Relaxed structures from a DFT study of the aqueous cleavage of the Si-N bond of Si(OH)3-NHSiH3 (a cluster model of silicon nitride) by acetic acid; 3 further explicit waters

They can include metastable forms and fragments. Learned potentials proposed many of the starting structures.

The reactants' complex (2 C, 17 H, 1 N, 8 O and 2 Si atoms, singlet), relaxed in B3LYP-D4 in a continuum of water:
30
pbc="F F F"
O 0.678 0.327 -0.841
Si 1.757 0.007 0.371
O 1.306 1.036 1.571
O 1.667 -1.566 0.819
N 3.373 0.287 -0.084
Si 4.079 1.664 -0.864
O -1.709 1.329 -0.479
C -2.168 1.287 0.753
C -3.579 1.766 0.901
O -1.491 0.867 1.699
O -0.947 -1.935 1.591
O 0.169 -1.63 -2.535
O -1.707 -2.785 -0.934
H 0.535 -0.379 -1.541
H 0.335 1.07 1.724
H 0.783 -1.846 1.157
H 4.019 -0.472 0.145
H 3.004 2.668 -1.05
H 4.655 1.316 -2.189
H 5.168 2.256 -0.045
H -0.771 0.952 -0.56
H -3.718 2.713 0.36
H -3.837 1.882 1.96
H -4.249 1.021 0.44
H -1.503 -2.484 -0.018
H -1.208 -2.451 2.37
H -0.557 -2.069 -2.02
H -0.242 -1.34 -3.364
H -1.233 -1.016 1.77
H -2.609 -2.475 -1.107

The products' complex (2 C, 17 H, 1 N, 8 O and 2 Si atoms, singlet), relaxed in B3LYP-D4 in a continuum of water:
30
pbc="F F F"
O 0.523 -0.542 1.019
Si -0.407 -0.917 -0.252
O -0.116 -2.419 -0.785
O -0.33 0.134 -1.479
N 2.476 -2.836 -1.573
Si 3.56 -1.703 -0.795
O -2.459 0.921 1.139
C -2.806 -0.223 0.879
C -4.157 -0.784 1.203
O -2.005 -1.096 0.275
O -0.097 2.78 -1.405
O -0.633 3.004 1.261
O 1.805 1.76 1.287
H 1.022 0.322 1.081
H 0.829 -2.609 -1.078
H -0.255 1.126 -1.391
H 2.665 -3.821 -1.367
H 4.967 -1.798 -1.268
H 3.526 -1.98 0.659
H 3.058 -0.338 -1.077
H -1.281 2.268 1.301
H -4.632 -1.142 0.276
H -4.786 -0.028 1.685
H -4.036 -1.656 1.864
H -0.773 3.19 -1.967
H -0.332 3.04 -0.483
H 2.417 -2.744 -2.591
H -1.008 3.732 1.778
H 2.255 2.017 0.468
H 1.01 2.342 1.336

An intermediate (2 C, 17 H, 1 N, 8 O and 2 Si atoms, singlet), relaxed in B3LYP-D4 in a continuum of water:
30
pbc="F F F"
O 0.787 -0.835 -1.476
Si 1.117 -0.361 0.066
O -0.097 -0.44 1.202
O 2.682 -0.022 0.512
N 1.525 -2.243 0.51
Si 1.513 -2.712 2.256
O -1.033 1.993 0.749
C -0.086 2.27 -0.012
C 0.041 3.618 -0.661
O 0.846 1.42 -0.323
O -0.962 0.658 -2.932
O -2.216 -1.968 0.242
O -2.875 0.47 -0.953
H 0.249 -0.219 -2.034
H -0.605 0.406 1.264
H 2.926 0.913 0.455
H 0.849 -2.823 -0.002
H 0.121 -3.033 2.619
H 2.059 -1.596 3.048
H 2.373 -3.909 2.392
H -2.449 1.062 -0.306
H -0.15 3.502 -1.741
H 1.068 3.996 -0.548
H -0.679 4.329 -0.239
H 2.432 -2.47 0.085
H -0.725 1.596 -2.994
H -1.464 -1.531 0.703
H -2.807 -2.268 0.949
H -1.694 0.624 -2.265
H -2.742 -0.428 -0.567

A reactant or product on its own (7 H, 1 N, 3 O and 2 Si atoms, singlet), relaxed in B3LYP-D4 in a continuum of water:
13
pbc="F F F"
O 0 -0.064 -2.437
Si -0.489 0.27 -0.905
O 0.13 1.678 -0.326
O -2.114 0.338 -1.137
N 0.019 -0.865 0.258
Si 0.918 -0.615 1.723
H 0.947 -0.204 -2.588
H -0.049 2.507 -0.793
H -2.675 0.465 -0.358
H -0.24 -1.836 0.075
H 2.266 -0.049 1.46
H 1.068 -1.937 2.377
H 0.219 0.311 2.65
